Relaxed structures from a DFT study of interstitial Pt in SiO2 (P3221)

They can include metastable forms, forms that only their symmetry keeps from distorting, and reference structures, such as a clean host or a free molecule. Many lattices were held, and may come from another functional. Learned potentials proposed many of the starting structures, and made any amorphous part.

A supercell with the defect (96 O, 1 Pt and 48 Si atoms, charge -1, net moment 1 μB), relaxed in HSE06:
145
Lattice="-12.2981 4.2602 0 -2.4596 -12.7805 0 7.3788 4.2602 10.8321" pbc="T T T"
Si -8.528 2.216 0.046
Si -5.985 -1.975 0.065
Si -1.212 -1.957 0.084
O -4.626 -10.253 0.62
O -2.249 -6.37 0.624
O -12.02 -6.109 0.64
O -9.503 -1.747 0.636
O -11.941 2.491 0.592
O -7.109 -6.002 0.659
O -4.578 -1.614 0.731
O -7.068 2.487 0.676
O -4.719 -6.966 1.133
O -9.546 -6.802 1.136
O -11.979 -2.419 1.104
O -2.196 -11.076 1.15
O -7.043 -2.448 1.195
O -9.519 1.745 1.224
O -4.611 1.75 1.152
O -1.938 -1.712 1.627
Si -3.638 -10.745 1.798
Si -10.994 -6.563 1.795
Si -1.133 -6.567 1.772
Si -6.102 -6.512 1.812
Si -8.513 -2.237 1.812
Si -11.016 2.009 1.793
Si -6.055 1.982 1.825
Si -3.491 -2.055 1.866
O -3.936 -3.525 2.43
O -1.436 -7.958 2.528
O -11.487 -7.932 2.475
O -6.678 -7.812 2.546
O -9.032 -3.624 2.453
O 0.769 -3.625 2.468
O -6.592 0.614 2.481
O -1.769 0.768 2.553
O -3.489 -9.556 2.879
O -10.899 -5.415 2.922
O -1.155 -5.371 2.857
O -5.845 -5.319 2.853
O -8.48 -1.124 2.982
O 1.367 -1.14 2.975
O -5.977 3.09 2.995
O -3.774 -1.018 3.118
Si -4.92 -4.178 3.519
Si -2.516 -8.504 3.593
Si -9.973 -4.281 3.59
Si -0.206 -4.272 3.568
Si -7.531 0 3.64
Si -9.988 4.243 3.623
Si -7.575 -8.517 3.675
Si -2.689 0.042 3.656
O -3.419 -7.288 4.134
O -5.913 -3.078 4.145
O -10.947 -3.177 4.24
O -8.58 -7.438 4.315
O -1.144 -3.174 4.276
O -8.455 1.138 4.305
O 1.397 1.148 4.259
O -3.569 1.196 4.355
O 0.714 -4.951 4.714
O -4.04 -4.811 4.716
O -1.719 -9.164 4.828
O -9.044 -4.909 4.751
O -6.62 -0.638 4.808
O -1.701 -0.629 4.753
O -9.057 3.635 4.792
O -4.149 3.69 4.831
Si -3.538 -6.209 5.326
Si -8.573 -6.286 5.448
Si 1.278 -6.299 5.38
Si -6.068 -2.044 5.366
Si -1.191 -2.011 5.389
Si 1.299 2.239 5.443
Si -8.533 2.267 5.454
Si -3.615 2.319 5.489
O -7.092 -6.091 6.043
O -2.11 -5.992 6.034
O -9.553 -1.782 5.993
O 0.283 -1.794 6.008
O -4.67 -1.789 6.117
O -7.083 2.515 6.107
O 2.737 2.506 6.107
O -2.146 2.554 6.105
O -4.575 -6.758 6.416
O -7.117 -2.679 6.417
O 0.307 -6.788 6.575
O -2.175 -2.471 6.585
O 2.746 -2.465 6.615
O 0.294 1.708 6.587
O -4.608 1.792 6.642
O -7.119 6.039 6.614
Si -6.005 -6.59 7.133
Si -8.538 -2.371 7.107
Si -1.146 -6.519 7.214
Si -3.624 -2.257 7.248
Si 1.263 -2.239 7.205
Si -1.149 1.992 7.24
Si 3.734 2.001 7.28
Si -6.061 2.061 7.275
O -3.909 4.738 7.726
O 3.176 -7.966 7.774
O -1.703 -7.883 7.859
O -4.079 -3.643 7.917
O 0.784 -3.628 7.866
O -1.683 0.606 7.86
O 3.189 0.59 7.856
O -6.578 0.688 7.937
O -8.342 -1.258 8.247
O -5.886 -5.473 8.287
O 1.255 -1.083 8.334
O -1.078 -5.397 8.371
O -3.572 -1.121 8.395
O -1.039 3.078 8.423
O 3.787 3.116 8.436
O -5.944 3.225 8.376
Si -4.935 4.373 8.946
Si 2.322 -8.534 9.036
Si -5.036 -4.335 9.019
Si -0.151 -4.255 9.021
Si -7.497 -0.118 8.979
Si 2.286 -0.051 9.03
Si -2.624 0.014 9.028
Si -0.115 4.238 9.047
O -5.616 5.776 9.306
O 1.381 -7.346 9.623
O -1.084 -3.103 9.65
O 3.716 -3.402 9.652
O -6.016 -3.235 9.671
O -3.527 1.185 9.655
O -1.061 5.34 9.735
O 1.473 1.081 9.819
O 3.156 -0.939 10.083
O -6.562 -0.729 10.137
O -4.048 3.719 10.141
O -4.112 -4.938 10.195
O 0.759 -4.873 10.198
O -1.704 -0.616 10.198
O 0.867 3.617 10.158
O 5.758 3.743 10.189
Pt 4.923 0.536 10.52
Si 1.301 -6.265 10.812
Si 3.675 -2.295 10.804
Si -6.091 -2.108 10.821
Si -1.172 -2 10.823
Si -3.577 2.333 10.793
